Relaxed structures: Pm-3m TbMg(100) on Pm-3m KZnF3(100)

5 cells of TbMg(100) on 4 of KZnF3(100), with [02-1] along [010]; the film is strained by −4.8% and −4.8% in the plane and +7.3% along its normal. The learned potential PET-MAD placed the film on the substrate, for up to three pairs of terminations. DFT then relaxed up to 6 Å on each side of the interface, with the rest of the substrate held and the rest of the film rigid, and the same atoms of each slab alone.

The interface (60 F, 20 K, 20 Mg, 20 Tb and 20 Zn atoms), relaxed in r2SCAN+rVV10:
140
Lattice="8.0688 0 0 0 8.0688 0 0 0 48" pbc="T T F"
F 2.012 2.016 6.733
F 6.047 2.016 6.733
F 2.012 6.05 6.733
F 6.047 6.05 6.733
K 4.032 4.032 6.902
K 8.066 4.032 6.902
K 4.032 8.067 6.902
K 8.066 8.067 6.902
Zn 2.014 2.017 8.726
Zn 6.048 2.017 8.726
Zn 2.014 6.051 8.726
Zn 6.048 6.051 8.726
F 2.014 0 8.77
F 6.048 0 8.77
F 4.032 2.014 8.769
F 8.066 2.014 8.769
F 2.014 4.034 8.77
F 6.048 4.034 8.77
F 4.032 6.049 8.769
F 8.066 6.049 8.769
F 2.016 2.016 10.756
F 6.051 2.016 10.756
K 4.033 4.03 10.792
K 8.067 4.03 10.792
F 2.016 6.05 10.756
F 6.051 6.05 10.756
K 4.033 8.065 10.792
K 8.067 8.065 10.792
F 2.017 0 12.771
F 6.052 0 12.771
F 0 2.017 12.771
Zn 2.017 2.017 12.771
F 4.034 2.017 12.771
Zn 6.052 2.017 12.771
F 2.017 4.034 12.771
F 6.052 4.034 12.771
F 0 6.052 12.771
Zn 2.017 6.052 12.771
F 4.034 6.052 12.771
Zn 6.052 6.052 12.771
K 0 0 14.789
K 4.034 0 14.789
F 2.017 2.017 14.789
F 6.052 2.017 14.789
K 0 4.034 14.789
K 4.034 4.034 14.789
F 2.017 6.052 14.789
F 6.052 6.052 14.789
F 2.017 0 16.806
F 6.052 0 16.806
F 0 2.017 16.806
Zn 2.017 2.017 16.806
F 4.034 2.017 16.806
Zn 6.052 2.017 16.806
F 2.017 4.034 16.806
F 6.052 4.034 16.806
F 0 6.052 16.806
Zn 2.017 6.052 16.806
F 4.034 6.052 16.806
Zn 6.052 6.052 16.806
K 0 0 18.823
K 4.034 0 18.823
F 2.017 2.017 18.823
F 6.052 2.017 18.823
K 0 4.034 18.823
K 4.034 4.034 18.823
F 2.017 6.052 18.823
F 6.052 6.052 18.823
F 0.027 2.013 20.716
F 4.067 2.058 20.749
Zn 2.051 2.029 20.804
Zn 6.078 2.038 20.819
F 6.125 4.08 20.845
F 4.071 6.02 20.764
F 2.051 8.064 20.806
F 6.066 8.057 20.841
F 2.01 4.096 20.851
Zn 2.076 6.089 20.886
Zn 6.069 6.067 20.877
F 0.04 6.082 21.002
K 0.023 0.164 22.683
F 2.051 2.041 22.741
K 0.095 3.785 22.73
K 4.011 3.938 22.708
F 6.134 2.051 22.772
K 4.117 0.325 22.888
F 5.863 6.097 22.969
F 2.456 6.241 22.978
F 0.151 5.926 24.151
F 1.292 0.305 24.974
F 4.982 4.197 25.065
F 2.423 4.157 25.178
Tb 6.302 5.917 25.172
Tb 2.076 6.306 25.213
F 4.251 6.979 25.179
F 6.555 0.089 25.566
F 4.069 1.559 25.86
Tb 0.271 0.87 26.83
Tb 3.759 3.481 26.837
Zn 7.086 3.579 27.217
Tb 4.782 0.023 27.271
F 1.984 2.209 27.43
Zn 0.098 5.888 27.486
Zn 2.315 6.73 28.229
Mg 5.823 5.407 28.576
Mg 2.399 1.183 29.396
Mg 5.878 2.383 29.362
Mg 1.005 4.213 29.486
Mg 7.524 7.583 29.576
Zn 3.71 5.597 29.933
Tb 4.856 8.059 31.357
Tb 3.417 3.301 31.613
Tb 6.505 4.978 31.642
Tb 1.678 6.625 31.645
Tb 0.101 1.792 31.721
Mg 2.505 0.932 33.636
Mg 5.733 2.546 33.636
Mg 0.891 4.159 33.636
Mg 4.119 5.773 33.636
Mg 7.346 7.387 33.636
Tb 4.926 0.125 35.668
Tb 0.084 1.739 35.668
Tb 3.312 3.352 35.668
Tb 6.54 4.966 35.668
Tb 1.698 6.58 35.668
Mg 2.507 0.931 37.705
Mg 5.735 2.545 37.705
Mg 0.894 4.159 37.705
Mg 4.121 5.772 37.705
Mg 7.349 7.386 37.705
Tb 4.926 0.124 39.757
Tb 0.085 1.737 39.757
Tb 3.313 3.351 39.757
Tb 6.54 4.965 39.757
Tb 1.699 6.579 39.757
Mg 2.508 0.931 41.838
Mg 5.735 2.545 41.838
Mg 0.894 4.159 41.838
Mg 4.121 5.773 41.838
Mg 7.349 7.386 41.838

The strained slab of Pm-3m TbMg(100) alone (20 Mg and 20 Tb atoms), relaxed in r2SCAN+rVV10:
40
Lattice="8.0688 0 0 0 8.0688 0 0 0 28" pbc="T T F"
Tb 5.659 0.809 6.99
Tb 0.818 2.423 6.99
Tb 4.045 4.037 6.99
Tb 7.273 5.651 6.99
Tb 2.432 7.264 6.99
Mg 0.011 0.002 8.91
Mg 3.239 1.616 8.91
Mg 6.466 3.23 8.91
Mg 1.625 4.844 8.91
Mg 4.852 6.457 8.91
Tb 5.659 0.809 10.871
Tb 0.818 2.423 10.871
Tb 4.045 4.037 10.871
Tb 7.273 5.651 10.871
Tb 2.432 7.264 10.871
Mg 0.011 0.002 12.925
Mg 3.239 1.616 12.925
Mg 6.466 3.23 12.925
Mg 1.625 4.844 12.925
Mg 4.852 6.457 12.925
Tb 5.659 0.809 14.957
Tb 0.818 2.423 14.957
Tb 4.045 4.037 14.957
Tb 7.273 5.651 14.957
Tb 2.432 7.264 14.957
Mg 0.013 0.002 16.994
Mg 3.241 1.615 16.994
Mg 6.468 3.229 16.994
Mg 1.627 4.843 16.994
Mg 4.854 6.457 16.994
Tb 5.66 0.808 19.046
Tb 0.819 2.422 19.046
Tb 4.046 4.035 19.046
Tb 7.274 5.649 19.046
Tb 2.432 7.263 19.046
Mg 0.013 0.002 21.127
Mg 3.241 1.616 21.127
Mg 6.468 3.229 21.127
Mg 1.627 4.843 21.127
Mg 4.855 6.457 21.127

The interface (60 F, 20 K, 20 Mg, 20 Tb and 20 Zn atoms), relaxed in r2SCAN+rVV10:
140
Lattice="8.0688 0 0 0 8.0688 0 0 0 48" pbc="T T F"
F 2.012 2.016 6.846
F 6.047 2.016 6.846
F 2.012 6.05 6.846
F 6.047 6.05 6.846
K 4.032 4.032 7.014
K 8.066 4.032 7.014
K 4.032 8.067 7.014
K 8.066 8.067 7.014
Zn 2.014 2.017 8.839
Zn 6.048 2.017 8.839
Zn 2.014 6.051 8.839
Zn 6.048 6.051 8.839
F 2.014 0 8.882
F 6.048 0 8.882
F 4.032 2.014 8.882
F 8.066 2.014 8.882
F 2.014 4.034 8.882
F 6.048 4.034 8.882
F 4.032 6.049 8.882
F 8.066 6.049 8.882
F 2.016 2.016 10.869
F 6.051 2.016 10.869
K 4.033 4.03 10.905
K 8.067 4.03 10.905
F 2.016 6.05 10.869
F 6.051 6.05 10.869
K 4.033 8.065 10.905
K 8.067 8.065 10.905
F 2.017 0 12.884
F 6.052 0 12.884
F 0 2.017 12.884
Zn 2.017 2.017 12.884
F 4.034 2.017 12.884
Zn 6.052 2.017 12.884
F 2.017 4.034 12.884
F 6.052 4.034 12.884
F 0 6.052 12.884
Zn 2.017 6.052 12.884
F 4.034 6.052 12.884
Zn 6.052 6.052 12.884
K 0 0 14.902
K 4.034 0 14.902
F 2.017 2.017 14.902
F 6.052 2.017 14.902
K 0 4.034 14.902
K 4.034 4.034 14.902
F 2.017 6.052 14.902
F 6.052 6.052 14.902
F 2.017 0 16.919
F 6.052 0 16.919
F 0 2.017 16.919
Zn 2.017 2.017 16.919
F 4.034 2.017 16.919
Zn 6.052 2.017 16.919
F 2.017 4.034 16.919
F 6.052 4.034 16.919
F 0 6.052 16.919
Zn 2.017 6.052 16.919
F 4.034 6.052 16.919
Zn 6.052 6.052 16.919
K 0 0 18.936
K 4.034 0 18.936
F 2.017 2.017 18.936
F 6.052 2.017 18.936
K 0 4.034 18.936
K 4.034 4.034 18.936
F 2.017 6.052 18.936
F 6.052 6.052 18.936
F 2.028 0.025 20.908
F 4.008 2.027 20.93
F 8.034 2.024 20.915
F 6.046 3.998 20.939
F 2.026 4.07 20.934
F 0.035 6.041 20.916
F 4.066 6.041 20.947
Zn 6.074 6.012 20.942
F 6.043 8.039 20.923
Zn 6.015 1.997 20.959
Zn 1.998 2.053 20.964
Zn 2.054 6.071 20.963
K 0.017 0.009 22.692
K 4.013 0.012 22.816
K 0.032 4.011 22.833
F 5.876 1.879 22.971
F 1.891 2.163 22.973
K 4.007 4.005 22.962
F 6.218 5.881 22.953
F 2.164 6.199 22.983
F 7.849 1.771 24.748
F 6.365 7.843 24.738
F 1.697 0.211 24.764
F 3.785 1.841 24.812
F 6.179 3.796 24.807
F 1.954 4.27 24.822
F 4.311 6.184 24.791
F 0.221 6.271 24.85
Zn 6.371 5.794 24.979
Zn 5.799 1.656 25.084
Zn 2.297 6.425 25.121
Zn 1.642 2.268 25.202
Mg 8.06 8.052 25.905
Mg 3.588 1.593 26.764
Mg 6.492 3.548 26.751
Mg 1.685 4.522 26.77
Mg 4.567 6.424 26.768
Tb 5.797 0.842 28.72
Tb 0.92 2.29 28.681
Tb 2.349 7.175 28.72
Tb 7.245 5.738 28.776
Tb 4.113 4.023 29.059
Mg 3.277 1.517 30.863
Mg 6.597 3.206 30.873
Mg 1.588 4.796 30.871
Mg 4.865 6.525 30.879
Mg 0.049 8.066 30.909
Tb 5.694 0.788 32.969
Tb 0.853 2.402 32.969
Tb 4.081 4.015 32.969
Tb 7.308 5.629 32.969
Tb 2.467 7.243 32.969
Mg 3.274 1.595 35.001
Mg 6.501 3.208 35.001
Mg 1.66 4.822 35.001
Mg 4.888 6.436 35.001
Mg 0.046 8.05 35.001
Tb 5.692 0.788 37.036
Tb 0.851 2.402 37.036
Tb 4.079 4.016 37.036
Tb 7.306 5.63 37.036
Tb 2.465 7.243 37.036
Mg 3.275 1.596 39.072
Mg 6.503 3.21 39.072
Mg 1.662 4.824 39.072
Mg 4.889 6.438 39.072
Mg 0.048 8.051 39.072
Tb 5.695 0.788 41.053
Tb 0.854 2.401 41.053
Tb 4.082 4.015 41.053
Tb 7.309 5.629 41.053
Tb 2.468 7.243 41.053

The strained slab of Pm-3m TbMg(100) alone (20 Mg and 20 Tb atoms), relaxed in r2SCAN+rVV10:
40
Lattice="8.0688 0 0 0 8.0688 0 0 0 28" pbc="T T F"
Mg 3.278 1.588 6.79
Mg 6.504 3.201 6.79
Mg 1.665 4.813 6.79
Mg 4.891 6.428 6.791
Mg 0.049 8.043 6.789
Tb 5.698 0.78 8.907
Tb 0.856 2.393 8.906
Tb 4.084 4.008 8.908
Tb 7.314 5.622 8.907
Tb 2.469 7.236 8.906
Mg 3.277 1.587 10.985
Mg 6.505 3.201 10.985
Mg 1.663 4.814 10.985
Mg 4.891 6.429 10.984
Mg 0.049 8.042 10.985
Tb 5.698 0.78 13.055
Tb 0.856 2.394 13.055
Tb 4.084 4.008 13.055
Tb 7.311 5.622 13.055
Tb 2.47 7.235 13.055
Mg 3.277 1.587 15.087
Mg 6.505 3.201 15.087
Mg 1.663 4.815 15.087
Mg 4.891 6.428 15.087
Mg 0.049 8.042 15.087
Tb 5.696 0.781 17.122
Tb 0.854 2.394 17.122
Tb 4.082 4.008 17.122
Tb 7.309 5.622 17.122
Tb 2.468 7.236 17.122
Mg 3.279 1.589 19.157
Mg 6.506 3.203 19.157
Mg 1.665 4.816 19.157
Mg 4.892 6.43 19.157
Mg 0.051 8.044 19.157
Tb 5.699 0.78 21.138
Tb 0.858 2.394 21.138
Tb 4.085 4.008 21.138
Tb 7.312 5.622 21.138
Tb 2.471 7.235 21.138

The interface (60 F, 20 K, 20 Mg, 20 Tb and 20 Zn atoms), relaxed in r2SCAN+rVV10:
140
Lattice="8.0688 0 0 0 8.0688 0 0 0 50.4" pbc="T T F"
F 4.028 2.02 7.542
F 8.062 2.02 7.542
F 2.008 4.033 7.539
F 6.042 4.033 7.539
F 4.028 6.055 7.542
F 8.062 6.055 7.542
F 2.008 8.067 7.539
F 6.042 8.067 7.539
Zn 2.01 2.018 7.607
Zn 6.044 2.018 7.607
Zn 2.01 6.052 7.607
Zn 6.044 6.052 7.607
K 4.029 -0.001 9.526
K 8.064 -0.001 9.526
K 4.029 4.034 9.526
K 8.064 4.034 9.526
F 2.013 2.017 9.594
F 6.048 2.017 9.594
F 2.013 6.051 9.594
F 6.048 6.051 9.594
F 2.013 0.002 11.605
F 6.047 0.002 11.605
Zn 2.013 2.019 11.609
F 4.03 2.017 11.604
Zn 6.048 2.019 11.609
F 8.065 2.017 11.604
F 2.013 4.036 11.605
F 6.047 4.036 11.605
Zn 2.013 6.053 11.609
F 4.03 6.051 11.604
Zn 6.048 6.053 11.609
F 8.065 6.051 11.604
K 0 0 13.619
K 4.034 0 13.619
F 2.017 2.017 13.619
F 6.052 2.017 13.619
K 0 4.034 13.619
K 4.034 4.034 13.619
F 2.017 6.052 13.619
F 6.052 6.052 13.619
F 2.017 0 15.636
F 6.052 0 15.636
F 0 2.017 15.636
Zn 2.017 2.017 15.636
F 4.034 2.017 15.636
Zn 6.052 2.017 15.636
F 2.017 4.034 15.636
F 6.052 4.034 15.636
F 0 6.052 15.636
Zn 2.017 6.052 15.636
F 4.034 6.052 15.636
Zn 6.052 6.052 15.636
K 0 0 17.653
K 4.034 0 17.653
F 2.017 2.017 17.653
F 6.052 2.017 17.653
K 0 4.034 17.653
K 4.034 4.034 17.653
F 2.017 6.052 17.653
F 6.052 6.052 17.653
F 2.017 0 19.671
F 6.052 0 19.671
F 0 2.017 19.671
Zn 2.017 2.017 19.671
F 4.034 2.017 19.671
Zn 6.052 2.017 19.671
F 2.017 4.034 19.671
F 6.052 4.034 19.671
F 0 6.052 19.671
Zn 2.017 6.052 19.671
F 4.034 6.052 19.671
Zn 6.052 6.052 19.671
K 0.001 0.001 21.638
K 0.001 4.036 21.64
K 4.035 4.034 21.639
K 4.035 0 21.655
F 2.051 2.019 21.706
F 6.055 1.985 21.707
F 2.016 6.085 21.706
F 6.02 6.05 21.706
F 2.024 0.031 23.731
F 0.037 2.01 23.652
Zn 2.049 2.05 23.736
F 4.068 2.012 23.73
Zn 6.086 1.987 23.735
F 6.047 4 23.65
F 2.026 4.069 23.65
Zn 6.024 6.019 23.736
Zn 1.986 6.081 23.735
F 4.005 6.057 23.73
F 8.036 6.059 23.652
F 6.049 8.038 23.73
K 0.002 4.034 25.437
K 4.037 4.035 25.44
K 0.002 8.068 25.444
K 4.037 0 25.539
F 6.313 1.959 25.813
F 2.079 2.278 25.815
F 5.995 5.793 25.814
F 1.762 6.11 25.813
Tb 6.603 1.73 28.15
Tb 1.473 6.34 28.15
Tb 2.322 2.581 28.152
Tb 5.752 5.489 28.153
Tb 4.039 -0.001 29.302
Mg 0.003 4.035 30.229
Mg 1.295 0.782 30.478
Mg 4.819 2.742 30.488
Mg 3.258 5.325 30.487
Mg 6.782 7.287 30.478
Tb 4.039 0 32.532
Tb 7.155 1.677 32.593
Tb 2.359 3.116 32.595
Tb 5.718 4.953 32.595
Tb 0.922 6.391 32.592
Mg 1.618 0.807 34.623
Mg 4.845 2.421 34.623
Mg 0.004 4.034 34.623
Mg 3.232 5.648 34.623
Mg 6.459 7.262 34.623
Tb 4.038 0 36.655
Tb 7.266 1.614 36.655
Tb 2.425 3.227 36.655
Tb 5.652 4.841 36.655
Tb 0.811 6.455 36.655
Mg 1.62 0.806 38.692
Mg 4.848 2.42 38.692
Mg 0.006 4.034 38.692
Mg 3.234 5.647 38.692
Mg 6.461 7.261 38.692
Tb 7.267 1.612 40.744
Tb 2.425 3.226 40.744
Tb 5.653 4.84 40.744
Tb 0.812 6.454 40.744
Tb 4.039 8.067 40.744
Mg 1.62 0.806 42.825
Mg 4.848 2.42 42.825
Mg 0.006 4.034 42.825
Mg 3.234 5.648 42.825
Mg 6.462 7.261 42.825
